Relaxed structures: Fm-3m TiN(100) on Pnma PbBr2(100)

10 cells of TiN(100) on 2 of PbBr2(100), with [021] along [010]; the film is strained by +1.2% and +0.0% in the plane and +0.0% along its normal. The learned potential PET-MAD placed the film on the substrate, for up to three pairs of terminations. DFT then relaxed up to 6 Å on each side of the interface, with the rest of the substrate held and the rest of the film rigid, and the same atoms of each slab alone.

The interface (40 Br, 60 N, 20 Pb and 60 Ti atoms), relaxed in r2SCAN+rVV10:
180
Lattice="9.4634 0 0 0 9.5743 0 0 0 46.08" pbc="T T F"
Br 3.577 6.446 6.626
Br 8.309 6.446 6.626
Br 1.194 9.353 7.54
Br 5.926 9.353 7.54
Pb 1.25 6.343 8.395
Pb 5.982 6.343 8.395
Pb 3.546 1.094 8.961
Pb 8.278 1.094 8.961
Br 3.551 4.074 9.354
Br 8.283 4.074 9.354
Br 3.545 8.073 10.468
Br 8.276 8.073 10.468
Br 1.185 1.616 10.922
Br 5.917 1.616 10.922
Br 1.183 5.545 11.806
Br 5.915 5.545 11.806
Pb 1.183 8.703 12.549
Pb 5.915 8.703 12.549
Pb 3.549 3.916 12.804
Pb 8.28 3.916 12.804
Br 3.549 0.75 13.539
Br 8.28 0.75 13.539
Br 3.549 6.341 14.536
Br 8.28 6.341 14.536
Br 1.183 3.233 14.821
Br 5.915 3.233 14.821
Br 1.183 8.825 15.818
Br 5.915 8.825 15.818
Pb 1.183 5.658 16.554
Pb 5.915 5.658 16.554
Pb 3.549 0.871 16.809
Pb 8.28 0.871 16.809
Br 3.549 4.037 17.545
Br 8.28 4.037 17.545
Br 3.549 8.021 18.542
Br 8.28 8.021 18.542
Br 1.183 1.554 18.827
Br 5.915 1.554 18.827
Br 1.183 5.537 19.824
Br 5.915 5.537 19.824
Pb 1.183 8.703 20.559
Pb 5.915 8.703 20.559
Pb 3.549 3.916 20.814
Pb 8.28 3.916 20.814
Br 3.561 0.582 21.76
Br 8.274 0.557 21.772
Br 3.455 6.389 22.52
Br 8.351 6.401 22.582
Br 1.142 3.195 22.701
Br 5.965 3.286 22.726
Pb 1.16 5.51 24.437
Pb 5.828 5.65 24.509
Pb 8.185 1.687 25.838
Pb 3.292 0.235 25.859
Br 6.313 8.873 25.89
Br 0.409 8.76 26.017
Br 1.661 2.921 26.149
Br 5.116 3.285 26.153
Br 8.185 5.042 26.152
Br 3.494 6.715 26.186
N 5.82 5.835 28.824
Ti 2.986 0.11 28.926
N 7.708 0.076 28.865
N 1.084 1.044 28.862
N 3.925 2.001 28.867
Ti 8.643 1.985 28.931
Ti 2.005 2.972 28.889
N 6.765 2.958 28.877
N 0.138 3.925 28.889
Ti 4.883 3.874 28.882
N 2.963 4.866 28.863
Ti 7.718 4.888 28.912
Ti 3.92 6.773 28.9
N 8.667 6.8 28.864
N 2.024 7.74 28.882
Ti 6.757 7.784 28.918
Ti 0.157 8.698 28.884
N 4.873 8.7 28.872
Ti 5.821 1.032 28.951
Ti 1.084 5.836 28.985
N 2.984 0.092 30.938
N 5.819 1.042 30.932
N 8.649 1.996 30.936
N 2.03 2.966 30.934
N 4.871 3.91 30.928
N 7.713 4.881 30.934
N 1.088 5.831 30.945
N 3.921 6.781 30.933
N 6.76 7.752 30.926
N 0.14 8.699 30.928
Ti 7.732 0.093 30.979
Ti 1.093 1.041 30.984
Ti 3.907 2.002 30.976
Ti 6.771 2.985 30.975
Ti 0.133 3.894 30.985
Ti 2.998 4.871 30.969
Ti 5.812 5.823 30.954
Ti 8.648 6.789 30.974
Ti 2.038 7.77 30.98
Ti 4.846 8.681 30.978
Ti 2.977 0.092 33.046
Ti 5.819 1.04 33.033
Ti 8.658 1.997 33.045
Ti 2.035 2.966 33.037
Ti 4.866 3.907 33.033
Ti 7.706 4.882 33.029
Ti 1.084 5.83 33.033
Ti 3.932 6.781 33.03
Ti 6.769 7.753 33.029
Ti 0.13 8.698 33.035
N 7.71 0.088 33.091
N 1.085 1.044 33.094
N 3.925 2 33.092
N 6.763 2.96 33.091
N 0.137 3.915 33.096
N 2.98 4.873 33.09
N 5.818 5.83 33.084
N 8.655 6.79 33.091
N 2.033 7.748 33.095
N 4.871 8.701 33.092
N 2.979 0.086 35.158
Ti 7.709 0.086 35.187
Ti 1.084 1.044 35.187
N 5.819 1.044 35.158
Ti 3.923 2.001 35.187
N 8.658 2.001 35.158
N 2.033 2.958 35.158
Ti 6.762 2.959 35.187
Ti 0.138 3.916 35.187
N 4.872 3.916 35.158
Ti 2.977 4.873 35.187
N 7.711 4.873 35.158
N 1.087 5.831 35.158
Ti 5.816 5.831 35.187
N 3.926 6.788 35.158
Ti 8.655 6.788 35.187
Ti 2.031 7.746 35.187
N 6.765 7.745 35.158
N 0.14 8.703 35.158
Ti 4.87 8.703 35.187
Ti 2.978 0.085 37.264
N 7.711 0.085 37.284
N 1.086 1.043 37.284
Ti 5.816 1.042 37.264
N 3.925 2 37.284
Ti 8.655 2 37.264
Ti 2.031 2.957 37.264
N 6.764 2.958 37.284
N 0.14 3.915 37.284
Ti 4.87 3.915 37.264
N 2.979 4.873 37.284
Ti 7.709 4.872 37.264
Ti 1.085 5.83 37.264
N 5.818 5.83 37.284
Ti 3.924 6.787 37.264
N 8.657 6.787 37.284
N 2.033 7.745 37.284
Ti 6.763 7.744 37.264
Ti 0.138 8.702 37.264
N 4.872 8.702 37.284
Ti 7.711 0.084 39.259
Ti 1.087 1.042 39.259
Ti 3.926 1.999 39.259
Ti 6.765 2.957 39.259
Ti 0.141 3.914 39.259
Ti 2.98 4.872 39.259
Ti 5.819 5.829 39.259
Ti 8.658 6.786 39.259
Ti 2.033 7.744 39.259
Ti 4.872 8.701 39.259
N 2.981 0.087 39.435
N 5.82 1.044 39.435
N 8.659 2.002 39.435
N 2.035 2.959 39.435
N 4.874 3.917 39.435
N 7.713 4.874 39.435
N 1.089 5.832 39.435
N 3.928 6.789 39.435
N 6.767 7.747 39.435
N 0.142 8.704 39.435

The strained slab of Fm-3m TiN(100) alone (60 N and 60 Ti atoms), relaxed in r2SCAN+rVV10:
120
Lattice="9.4634 0 0 0 9.5743 0 0 0 24" pbc="T T F"
N 7.722 0.093 6.694
N 1.098 1.051 6.694
N 3.937 2.008 6.694
N 6.776 2.966 6.694
N 0.152 3.923 6.694
N 2.991 4.88 6.694
N 5.83 5.838 6.694
N 8.669 6.795 6.694
N 2.044 7.753 6.694
N 4.883 8.71 6.694
Ti 2.991 0.093 6.863
Ti 5.83 1.051 6.864
Ti 8.669 2.008 6.864
Ti 2.044 2.965 6.864
Ti 4.883 3.923 6.864
Ti 7.722 4.88 6.863
Ti 1.098 5.838 6.864
Ti 3.937 6.795 6.864
Ti 6.776 7.753 6.864
Ti 0.152 8.71 6.864
N 2.991 0.093 8.836
N 5.83 1.051 8.836
N 8.669 2.008 8.836
N 2.044 2.966 8.836
N 4.883 3.923 8.836
N 7.723 4.881 8.836
N 1.098 5.838 8.836
N 3.937 6.795 8.836
N 6.776 7.753 8.836
N 0.152 8.71 8.836
Ti 7.723 0.094 8.874
Ti 1.098 1.051 8.874
Ti 3.937 2.008 8.874
Ti 6.777 2.966 8.874
Ti 0.152 3.923 8.874
Ti 2.991 4.881 8.874
Ti 5.83 5.838 8.874
Ti 8.669 6.795 8.873
Ti 2.045 7.753 8.873
Ti 4.883 8.71 8.874
Ti 2.991 0.094 10.921
Ti 5.83 1.052 10.921
Ti 8.669 2.009 10.921
Ti 2.045 2.966 10.921
Ti 4.884 3.924 10.921
Ti 7.723 4.881 10.921
Ti 1.099 5.838 10.921
Ti 3.937 6.796 10.922
Ti 6.777 7.753 10.921
Ti 0.152 8.711 10.921
N 7.723 0.094 10.979
N 1.098 1.051 10.979
N 3.937 2.009 10.979
N 6.776 2.966 10.979
N 0.152 3.924 10.979
N 2.991 4.881 10.979
N 5.83 5.838 10.979
N 8.669 6.796 10.979
N 2.045 7.753 10.979
N 4.884 8.711 10.979
N 2.992 0.094 13.042
N 5.831 1.051 13.042
N 8.67 2.009 13.042
N 2.046 2.966 13.042
N 4.885 3.924 13.042
N 7.724 4.881 13.042
N 1.1 5.838 13.042
N 3.939 6.796 13.042
N 6.778 7.753 13.042
N 0.153 8.711 13.042
Ti 7.721 0.094 13.071
Ti 1.097 1.051 13.071
Ti 3.936 2.009 13.071
Ti 6.775 2.966 13.071
Ti 0.151 3.924 13.071
Ti 2.99 4.881 13.071
Ti 5.829 5.839 13.071
Ti 8.668 6.796 13.071
Ti 2.043 7.753 13.071
Ti 4.883 8.711 13.071
Ti 2.99 0.093 15.147
Ti 5.829 1.05 15.147
Ti 8.668 2.007 15.147
Ti 2.044 2.965 15.147
Ti 4.883 3.922 15.147
Ti 7.722 4.88 15.147
Ti 1.098 5.837 15.147
Ti 3.937 6.795 15.147
Ti 6.776 7.752 15.147
Ti 0.151 8.71 15.147
N 7.724 0.093 15.167
N 1.099 1.05 15.167
N 3.938 2.008 15.167
N 6.777 2.965 15.167
N 0.153 3.923 15.167
N 2.992 4.88 15.167
N 5.831 5.838 15.167
N 8.67 6.795 15.167
N 2.046 7.753 15.167
N 4.885 8.71 15.167
Ti 7.724 0.092 17.142
Ti 1.1 1.05 17.142
Ti 3.939 2.007 17.142
Ti 6.778 2.964 17.142
Ti 0.153 3.922 17.142
Ti 2.992 4.879 17.142
Ti 5.832 5.837 17.142
Ti 8.671 6.794 17.142
Ti 2.046 7.752 17.142
Ti 4.885 8.709 17.142
N 2.994 0.095 17.319
N 5.833 1.052 17.319
N 8.672 2.01 17.319
N 2.048 2.967 17.319
N 4.887 3.924 17.319
N 7.726 4.882 17.319
N 1.101 5.839 17.319
N 3.94 6.797 17.319
N 6.779 7.754 17.319
N 0.155 8.712 17.319

The interface (40 Br, 60 N, 20 Pb and 60 Ti atoms), relaxed in r2SCAN+rVV10:
180
Lattice="9.4634 0 0 0 9.5743 0 0 0 50.4" pbc="T T F"
Br 1.184 4.79 7.411
Br 5.916 4.79 7.411
Pb 3.547 3.89 8.906
Pb 8.279 3.89 8.906
Br 3.549 6.201 10.469
Br 8.281 6.201 10.469
Br 1.186 3.035 10.937
Br 5.917 3.035 10.937
Br 1.182 8.888 11.683
Br 5.914 8.888 11.683
Pb 1.183 5.577 12.519
Pb 5.915 5.577 12.519
Pb 3.545 0.784 12.881
Pb 8.276 0.784 12.881
Br 3.548 4.048 13.601
Br 8.279 4.048 13.601
Br 3.549 8.021 14.591
Br 8.28 8.021 14.591
Br 1.183 1.554 14.876
Br 5.915 1.554 14.876
Br 1.183 5.537 15.873
Br 5.915 5.537 15.873
Pb 1.183 8.703 16.608
Pb 5.915 8.703 16.608
Pb 3.549 3.916 16.863
Pb 8.28 3.916 16.863
Br 3.549 0.75 17.599
Br 8.28 0.75 17.599
Br 3.549 6.341 18.596
Br 8.28 6.341 18.596
Br 1.183 3.233 18.881
Br 5.915 3.233 18.881
Br 1.183 8.825 19.878
Br 5.915 8.825 19.878
Pb 1.183 5.658 20.613
Pb 5.915 5.658 20.613
Pb 3.549 0.871 20.869
Pb 8.28 0.871 20.869
Br 3.549 4.037 21.604
Br 8.28 4.037 21.604
Br 3.549 8.021 22.601
Br 8.28 8.021 22.601
Br 1.183 1.554 22.886
Br 5.915 1.554 22.886
Br 5.861 5.52 23.863
Br 1.2 5.585 23.942
Pb 5.957 8.692 24.555
Pb 1.217 8.805 24.596
Pb 3.463 3.837 24.94
Pb 8.31 3.882 24.897
Br 3.584 0.566 25.827
Br 8.269 0.597 25.767
Br 1.127 3.202 26.683
Br 8.058 6.441 26.683
Br 5.974 3.131 26.902
Br 3.696 6.256 26.857
Pb 6.096 5.415 28.446
Pb 1.744 5.144 29.158
Br 3.287 2.831 29.596
Br 8.527 4.096 29.652
N 2.029 0.766 32.28
N 4.889 1.726 32.308
Ti 2.992 2.701 32.336
N 7.696 2.666 32.336
N 1.083 3.641 32.29
N 3.939 4.622 32.305
N 6.75 5.565 32.269
N 0.132 6.539 32.259
N 2.982 7.495 32.267
N 5.817 8.436 32.268
N 8.657 9.393 32.273
Ti 6.762 0.776 32.442
Ti 0.147 1.738 32.427
Ti 5.806 3.641 32.44
Ti 8.644 4.589 32.355
Ti 2.036 5.588 32.384
Ti 4.87 6.52 32.427
Ti 7.717 7.475 32.426
Ti 1.085 8.449 32.429
Ti 3.92 9.389 32.429
Ti 2.048 0.809 34.434
N 6.765 0.781 34.41
N 0.142 1.732 34.402
Ti 4.857 1.732 34.443
N 2.977 2.697 34.39
Ti 7.72 2.701 34.445
Ti 1.092 3.665 34.423
N 5.815 3.65 34.409
Ti 3.899 4.592 34.439
N 8.655 4.601 34.393
N 2.031 5.57 34.385
Ti 6.775 5.567 34.435
Ti 0.135 6.495 34.431
N 4.869 6.516 34.398
Ti 2.972 7.478 34.443
N 7.709 7.477 34.4
N 1.087 8.441 34.4
Ti 5.819 8.438 34.444
N 3.923 9.393 34.404
Ti 8.657 9.383 34.443
N 2.032 0.778 36.545
Ti 6.763 0.772 36.494
Ti 0.141 1.733 36.492
N 4.869 1.732 36.55
Ti 2.981 2.691 36.493
N 1.085 3.653 36.543
Ti 5.818 3.657 36.495
N 3.923 4.606 36.546
Ti 8.65 4.606 36.491
Ti 2.034 5.571 36.501
N 6.764 5.566 36.546
N 0.14 6.522 36.542
Ti 4.875 6.525 36.494
N 2.978 7.478 36.546
Ti 7.714 7.475 36.49
Ti 1.083 8.439 36.489
N 5.817 8.436 36.547
Ti 3.914 9.386 36.491
N 8.655 9.393 36.547
N 7.709 2.692 36.551
Ti 2.03 0.777 38.643
N 6.764 0.777 38.613
N 0.14 1.734 38.613
Ti 4.869 1.735 38.643
N 2.979 2.692 38.613
Ti 7.708 2.692 38.643
Ti 1.084 3.65 38.643
N 5.818 3.649 38.613
Ti 3.923 4.607 38.643
N 8.657 4.607 38.613
N 2.033 5.564 38.613
Ti 6.762 5.564 38.643
Ti 0.137 6.522 38.643
N 4.872 6.522 38.613
Ti 2.977 7.479 38.643
N 7.711 7.479 38.613
N 1.086 8.437 38.613
Ti 5.816 8.437 38.643
N 3.925 9.394 38.613
Ti 8.655 9.394 38.643
N 2.032 0.776 40.739
Ti 6.762 0.776 40.719
Ti 0.138 1.733 40.719
N 4.871 1.734 40.739
Ti 2.977 2.691 40.719
N 7.71 2.691 40.739
N 1.086 3.649 40.739
Ti 5.816 3.648 40.719
N 3.925 4.606 40.739
Ti 8.655 4.606 40.719
Ti 2.031 5.563 40.719
N 6.764 5.564 40.739
N 0.14 6.521 40.739
Ti 4.87 6.52 40.719
N 2.979 7.478 40.739
Ti 7.709 7.478 40.719
Ti 1.084 8.435 40.719
N 5.818 8.436 40.739
Ti 3.923 9.393 40.719
N 8.657 9.393 40.739
Ti 2.033 0.775 42.714
Ti 4.872 1.733 42.714
Ti 7.711 2.69 42.714
Ti 1.087 3.648 42.714
Ti 3.925 4.605 42.714
Ti 6.764 5.562 42.714
Ti 0.14 6.52 42.714
Ti 2.979 7.477 42.714
Ti 5.818 8.435 42.714
Ti 8.657 9.392 42.714
N 6.766 0.778 42.89
N 0.142 1.735 42.89
N 2.981 2.693 42.89
N 5.82 3.65 42.89
N 8.659 4.608 42.89
N 2.034 5.565 42.89
N 4.873 6.523 42.89
N 7.713 7.48 42.89
N 1.088 8.438 42.89
N 3.927 9.395 42.89
